Relaxed structures from a DFT study of an O vacancy near the interface of SiO2 on Si3N4

They can include metastable forms and reference structures, such as a clean host or a free molecule. Learned potentials proposed many of the starting structures, and made any amorphous part.

A periodic cell (H22N162O149Si194, charge +1, net moment 1 μB), relaxed in HSE06:
527
Lattice="11.3 11.3 0 -11.3 11.3 0 0.0291 0.0511 25.4063" pbc="T T T"
O 6.29 10.157 0.134
O -4.991 10.153 0.158
Si -4.455 8.618 0.252
Si 6.862 8.643 0.252
Si -8.087 9.737 0.321
Si 3.191 9.754 0.302
O -0.866 10.593 0.297
O 10.484 10.589 0.331
N 1.768 17.772 0.337
O -2.264 5.85 0.393
N 1.791 6.473 0.369
O -2.375 17.241 0.442
N -0.591 19.165 0.415
N -0.587 7.861 0.456
Si -1.682 2.245 0.695
N -7.109 8.371 0.817
N 4.178 8.412 0.814
O 4.977 17.208 0.774
O -0.23 2.937 0.941
O 4.899 5.997 0.913
N 1.654 9.28 0.875
O -0.163 14.325 0.913
N 1.669 20.569 0.875
Si 1.199 13.331 0.993
Si -1.607 13.67 0.959
Si 1.132 2.007 1.064
N -7.527 11.15 1.109
N 3.755 11.17 1.077
Si 6.131 16.107 1.079
Si -5.296 16.166 1.224
N -3.007 3.097 1.298
Si -5.8 10.914 1.297
Si 5.49 10.929 1.272
N -3.001 14.457 1.337
Si 3.485 15.161 1.286
Si 3.433 3.82 1.364
Si -1.293 6.606 1.434
Si -1.306 17.952 1.435
N -5.05 12.361 1.627
N 6.252 12.354 1.607
O 2.584 13.839 1.608
O -8.77 13.823 1.697
N 5.084 14.827 1.703
N -4.687 7.957 1.835
N 6.621 7.994 1.843
Si -0.67 11.127 1.848
N -2.025 12.226 1.825
N 9.243 12.167 1.832
N -6.263 14.836 1.817
Si 10.599 11.126 1.892
N -0.1 5.507 2.026
Si 1.51 6.137 1.99
N -0.123 16.825 2.012
Si 1.508 17.44 1.959
N 0.661 12.217 2.149
Si -3.559 12.932 2.086
Si 7.759 12.902 2.079
N 0.658 0.874 2.223
N 2.694 16.258 2.313
N 2.677 4.954 2.362
N -4.195 5.287 2.43
Si -6.273 8.418 2.384
Si 5.017 8.444 2.38
N -4.245 16.62 2.515
Si 1.298 9.197 2.575
Si 1.293 20.497 2.572
Si 5.505 13.472 2.709
Si -3.273 3.896 2.807
N -0.327 9.792 2.836
N -6.093 10.06 2.81
N 5.186 10.084 2.792
Si -5.811 13.46 2.762
N -2.157 7.115 2.906
H -1.044 9.084 2.949
Si -7.55 11.014 2.902
Si 3.74 11.043 2.874
Si -3.305 15.246 2.876
N -2.16 18.439 2.922
N -0.328 21.067 2.853
Si -3.912 6.924 2.961
Si -3.917 18.274 2.989
H -1.039 20.354 2.966
N 1.462 7.554 3.09
N 1.463 18.845 3.07
N -4.238 13.86 3.425
N 7.057 13.854 3.41
Si -0.331 4.615 3.475
H 3.623 6.905 3.481
N -8.925 10.178 3.515
N 2.366 10.205 3.498
Si -0.327 15.943 3.478
H 3.603 18.205 3.479
N 4.288 12.587 3.613
N -1.822 3.848 3.747
N -6.909 7.494 3.693
N 4.402 7.508 3.696
N -7.001 12.556 3.659
N 0.865 14.731 3.717
Si 0.691 1.686 3.835
N 0.857 3.417 3.764
Si 0.707 13.002 3.81
N -1.817 15.158 3.756
Si 2.377 15.543 3.832
Si 2.354 4.237 3.877
H -1.584 1.878 4.118
H -1.555 13.227 4.152
N -0.853 1.268 4.445
N -0.837 12.57 4.419
Si -1.653 6.718 4.542
N -4.486 7.382 4.578
N 6.82 7.417 4.606
Si -1.652 18.033 4.554
N 2.408 5.673 4.742
N -0.147 5.998 4.654
Si 1.333 6.922 4.739
N 2.406 16.968 4.713
N -0.148 17.306 4.652
Si 1.342 18.225 4.721
N -9.354 12.435 4.904
N 1.952 12.446 4.878
N 3.415 3.523 5.01
N 3.418 14.828 4.981
N -2.874 5.559 5.111
Si -9.418 10.71 5.104
Si 1.885 10.721 5.095
Si -7.797 13.159 5.124
Si 3.518 13.167 5.093
N -2.881 16.865 5.113
Si -6.066 7.207 5.16
Si 5.233 7.222 5.173
H -3.877 13.762 5.227
H 7.408 13.759 5.205
Si -2.284 4.024 5.465
Si -2.275 15.342 5.489
N 0.319 10.415 5.666
N 0.316 21.703 5.674
N -2.046 7.782 5.845
Si -1.018 11.611 5.775
Si 10.273 11.6 5.782
Si -3.525 6.852 5.921
Si -3.523 18.161 5.94
N -2.036 19.074 5.871
Si 3.305 4.994 5.97
N 4.867 5.669 6.016
N -3.227 14.017 5.975
N 8.057 14.007 5.959
Si 3.297 16.291 5.95
N 4.856 16.965 6.012
N 1.847 7.7 6.222
N -8.233 10.14 6.236
N 3.062 10.143 6.23
N 1.856 18.995 6.205
N -2.382 10.685 6.268
N 8.913 10.673 6.276
H -0.474 5.016 6.379
H -5.751 10.67 6.418
H 5.546 10.667 6.406
H -0.475 16.346 6.409
N -6.241 8.276 6.549
N 5.049 8.28 6.566
N -1.143 4.31 6.662
N -7.129 12.829 6.688
N 4.172 12.83 6.662
N -1.143 15.638 6.685
Si -7.949 8.521 6.794
Si 3.341 8.527 6.807
Si -2.012 9.087 6.893
Si -2.01 20.385 6.912
Si -7.023 11.126 6.97
Si 4.276 11.129 6.958
N -0.572 0.847 7.314
N -0.571 12.158 7.309
N 2.28 5.17 7.376
N -4.309 6.555 7.391
Si 0.347 10.641 7.377
N 2.268 16.466 7.357
Si -5.515 16.573 7.435
Si 5.784 16.569 7.425
N -4.308 17.857 7.406
Si 0.349 21.936 7.382
Si -3.834 13.791 7.566
Si 7.464 13.786 7.551
N -5.24 14.844 7.648
N 6.058 14.842 7.637
Si 1.824 6.791 7.75
N -3.612 9.165 7.731
N 7.683 9.16 7.74
Si -3.322 10.9 7.744
Si 7.969 10.895 7.744
Si 1.827 18.09 7.737
Si -4.978 8.137 7.845
Si 6.315 8.139 7.861
N -0.546 9.286 7.947
N -4.508 12.172 7.912
N 6.785 12.167 7.905
N -0.545 20.583 7.957
N -9.671 11.505 8.136
N 1.621 11.51 8.139
Si -6.626 13.845 8.087
Si 4.673 13.843 8.068
Si -1.051 3.791 8.249
N 0.584 3.155 8.267
N 3.157 7.692 8.332
N 0.576 14.458 8.274
Si -1.052 15.1 8.269
N 3.164 18.987 8.317
Si 0.53 1.492 8.408
Si 0.524 12.795 8.419
N -2.376 2.709 8.505
N -2.376 14.018 8.519
Si 1.955 4.061 8.632
Si 1.953 15.363 8.62
N -7.087 10.839 8.694
N 4.206 10.843 8.684
N 4.896 5.544 8.848
N 4.895 16.837 8.839
N 0.576 6.95 8.942
N -8.035 14.386 8.878
N 3.257 14.377 8.851
N 0.583 18.247 8.936
N -2.424 11.169 9.181
N 8.867 11.162 9.179
Si -5.641 11.667 9.23
Si 5.655 11.667 9.224
Si 0.238 8.606 9.3
Si 0.245 19.902 9.302
Si 4.293 7.017 9.444
Si -8.708 10.968 9.427
Si 2.587 10.972 9.428
Si 4.298 18.314 9.431
N -5.684 8.144 9.452
N 5.608 8.15 9.466
N -1.079 4.852 9.594
Si -1.897 12.761 9.595
Si 9.408 12.753 9.58
N -1.078 16.161 9.61
H -6.033 16.286 9.608
H 5.265 16.278 9.598
N -6.207 13.155 9.702
N 5.089 13.157 9.685
N 1.689 9.552 9.862
N 1.697 20.844 9.859
N -0.211 1.257 9.964
N -0.216 12.57 9.984
H -1.921 4.819 10.147
N 1.711 4.832 10.161
Si 0.247 5.737 10.204
H -1.917 16.13 10.168
N 1.716 16.132 10.153
Si 0.255 17.041 10.206
N -4.833 10.643 10.285
N 6.458 10.65 10.29
Si -7.735 13.596 10.412
Si 3.561 13.597 10.389
Si -3.251 11.174 10.67
Si 8.046 11.178 10.67
N -8.89 12.293 10.659
N 2.406 12.298 10.659
Si -5.427 9.133 10.831
Si 5.862 9.143 10.845
N -0.39 8.685 10.891
N -0.382 19.978 10.892
N 3.869 6.492 11.034
H -2.494 7.044 11.036
N -2.868 12.87 10.986
N 8.446 12.87 10.98
N 3.867 17.794 11.02
H -2.489 18.338 11.04
Si 2.933 5.021 11.346
Si 2.936 16.324 11.337
Si 0.659 0.852 11.363
Si 0.65 12.158 11.387
Si 1.181 9.211 11.463
Si 1.188 20.506 11.461
N -7.619 14.778 11.702
N 3.703 14.788 11.663
N -0.128 6.249 11.837
Si -1.318 7.538 11.765
N -0.117 17.553 11.841
Si -1.315 18.836 11.769
O -4.246 8.733 11.906
O 7.048 8.733 11.909
N -6.82 9.17 11.897
N 4.468 9.176 11.916
N -2.588 10.743 12.215
N 8.713 10.741 12.213
Si -7.519 7.633 12.305
Si 3.77 7.636 12.318
N -10.334 10.672 12.267
N 0.966 10.675 12.28
N 2.041 8.007 12.388
N 2.056 19.312 12.395
Si 9.104 12.45 12.482
Si -2.219 12.45 12.491
N -0.496 1.584 12.585
N -0.532 12.862 12.629
O 2.24 5.413 12.772
O 2.245 16.712 12.769
Si 1.16 6.61 12.928
O -5.677 16.042 12.932
O 5.667 16.045 12.874
Si 1.171 17.916 12.931
Si -3.85 9.924 12.984
Si 7.448 9.923 12.986
N 6.1 11.046 13.024
N -5.193 11.056 13.022
Si -6.753 14.837 13.241
Si 4.603 14.828 13.172
N -1.669 8.167 13.315
Si -6.671 10.236 13.297
Si 4.613 10.247 13.319
N -1.678 19.465 13.316
H -1.111 8.992 13.505
O -8.012 11.123 13.504
O 3.265 11.134 13.538
O 5.485 13.537 13.497
H -1.105 20.276 13.519
O -5.868 13.542 13.57
N -6.611 7.042 13.725
N 4.67 7.056 13.75
O -3.234 12.922 13.688
O 8.081 12.904 13.678
Si 1.706 10.732 13.814
Si -9.572 10.75 13.784
Si -5.258 5.954 13.882
O -3.815 6.746 13.888
Si -4.776 12.442 13.944
Si 6.542 12.429 13.934
Si -5.278 17.264 13.916
O -3.829 18.05 13.9
Si 0.137 1.888 14.121
O 1.289 14.232 14.055
O 1.198 3.094 14.187
Si 0.114 13.139 14.169
O 0.861 6.867 14.511
Si -2.865 7.939 14.513
O 3.679 14.99 14.526
O 0.853 18.199 14.507
Si -2.873 19.245 14.517
O 3.618 3.739 14.598
N -3.708 9.438 14.632
N 7.582 9.441 14.635
O -10.339 11.881 14.606
O 1.568 9.392 14.667
O 0.86 11.786 14.673
O 1.54 20.736 14.671
N -6.426 9.532 14.871
N 4.858 9.55 14.899
O -1.023 2.157 15.189
Si -6.745 7.902 15.218
Si 4.538 7.92 15.242
O -0.94 13.562 15.317
Si 2.316 14.533 15.281
O 6.203 16.44 15.286
O -5.095 16.464 15.328
Si 2.263 3.302 15.404
Si 1.571 19.33 15.443
Si 1.561 7.996 15.457
O -4.888 11.832 15.456
O 6.397 11.833 15.451
Si -4.994 10.191 15.594
Si 6.305 10.191 15.615
O 3.079 7.606 15.842
O 3.086 18.916 15.792
O -2.166 7.756 15.954
O -2.163 19.086 15.958
O -8.847 13.194 16.233
O 2.449 13.167 16.203
O 1.594 15.707 16.163
O -5.644 7.371 16.312
O 5.674 7.416 16.312
O 1.554 4.367 16.451
Si -4.95 5.935 16.682
O -0.797 17.056 16.719
Si -4.935 17.288 16.706
Si -1.028 1.969 16.784
O -0.777 5.764 16.795
O 0.837 8.222 16.873
Si -0.9 13.397 16.93
O 0.904 19.543 16.891
Si -1.981 6.753 17.202
O -5.122 9.966 17.198
O 6.213 9.952 17.225
O 8.792 12.807 17.159
Si 0.397 16.077 17.204
Si -1.953 18.078 17.198
O 0.122 0.948 17.25
O -3.452 6.061 17.289
Si -9.572 12.209 17.347
Si 1.761 12.177 17.35
O 0.157 12.263 17.333
O -3.435 17.4 17.315
Si 0.23 4.649 17.387
O -9.265 10.599 17.429
O -2.355 13.018 17.448
O -0.69 3.343 17.524
O 1.994 10.546 17.469
O -0.383 14.739 17.647
O 5.524 16.378 17.736
O -5.8 16.489 17.768
Si 1.223 9.239 18.087
Si 1.341 20.572 18.082
O 4.781 14.02 18.368
O -6.653 14.164 18.372
O 1.077 16.756 18.491
O -1.614 7.448 18.633
Si 5.911 10.719 18.623
Si -5.416 10.768 18.572
Si 8.031 13.049 18.55
O 7.349 14.518 18.598
O -4.076 14.559 18.647
O -1.534 18.768 18.623
O -0.211 9.664 18.727
O -6.828 11.533 18.733
O -4.315 11.917 18.714
O 6.898 11.96 18.73
O 2.366 12.829 18.698
O -9.012 12.861 18.724
Si -3.31 13.146 18.725
Si 5.868 15.163 18.726
O 4.453 11.394 18.796
Si -5.526 15.259 18.754
O -0.077 20.948 18.778
O 0.592 5.079 18.889
Si 3.915 12.885 19.128
Si -7.454 12.974 19.122
O 2.357 19.833 19.137
O 2.085 8.394 19.196
Si -1.321 8.782 19.514
Si -1.223 20.088 19.541
O -2.759 9.481 19.738
O 9.111 12.756 19.707
O 8.647 9.498 19.779
O -5.306 9.727 19.819
O 6.125 9.758 19.916
O -2.47 13 20.107
Si 1.032 16.492 20.091
O 3.818 6.572 20.231
O -5.584 15.948 20.203
O 5.767 15.851 20.178
O 4.087 17.975 20.23
O 2 15.21 20.346
Si 2.765 18.914 20.423
Si 0.729 4.954 20.489
Si 2.48 7.466 20.48
O 1.837 3.8 20.727
O -7.363 13.422 20.672
O 3.957 13.378 20.669
Si -4.004 9.648 20.77
O 1.57 17.869 20.772
O 1.295 6.426 20.919
Si 7.449 9.768 20.852
O -0.718 8.671 21.033
Si 4.81 5.624 21.108
Si 4.9 16.853 21.096
O -0.632 19.989 21.065
Si 9.015 12.241 21.234
O -0.651 4.518 21.283
Si 3.091 14.56 21.346
Si -2.537 12.084 21.429
Si 3.13 3.239 21.514
O -3.793 11.083 21.511
O 7.728 11.255 21.485
O -1.177 11.248 21.62
O 10.29 11.322 21.595
O 2.841 8.455 21.726
O -8.272 8.553 21.726
O -4.095 8.509 21.899
O 3.934 15.824 21.91
O 3.971 4.546 21.984
O 5.763 6.539 22.012
O 7.325 8.647 22.027
O 8.984 13.655 22.031
O -5.443 6.293 22.132
Si -0.511 9.863 22.13
Si -0.415 21.221 22.129
O -10.143 10.25 22.357
O 1.05 10.232 22.369
Si -1.256 3.517 22.45
O 2.354 13.805 22.548
O -2.706 13.138 22.671
O -8.635 13.75 22.82
Si -4.476 7.3 22.913
Si 6.803 7.373 22.902
O -0.006 2.669 22.999
Si -9.054 9.226 22.962
Si 2.15 9.202 22.965
O -0.235 14.078 23.009
O -3.264 17.689 23.337
O -3.142 6.498 23.352
O -1.207 9.38 23.501
Si -1.732 14.056 23.504
O -1.134 20.747 23.495
Si 1.273 14.322 23.582
Si 1.41 2.923 23.687
O -1.979 4.285 23.686
O 1.39 15.967 23.71
O 1.459 4.6 23.783
O 1.26 8.135 23.807
O 1.329 19.451 23.78
O 3.674 6.538 24.041
O -2.268 15.447 23.973
O 3.654 17.859 24.002
O -8.061 9.86 24.084
O 3.173 9.851 24.057
N -5.197 7.78 24.394
N 6.106 7.767 24.426
Si -2.938 5.329 24.462
Si 2.539 5.493 24.611
Si -3.133 16.672 24.591
Si 2.506 16.823 24.554
H 9.521 13.111 24.731
H -1.696 13.176 24.838
O 1.437 13.259 24.808
O 1.503 1.872 24.917
O -4.37 4.767 25.025
Si -6.61 7.166 25.132
Si -1.366 9.228 25.094
O 3.308 15.542 25.142
Si -1.347 20.575 25.079
O 3.369 4.238 25.223
Si 4.679 7.185 25.17
O -4.536 16.104 25.161
O 8.43 8.895 25.333
Si 1.066 7.984 25.397
O -2.877 8.862 25.385
Si 1.071 19.3 25.367
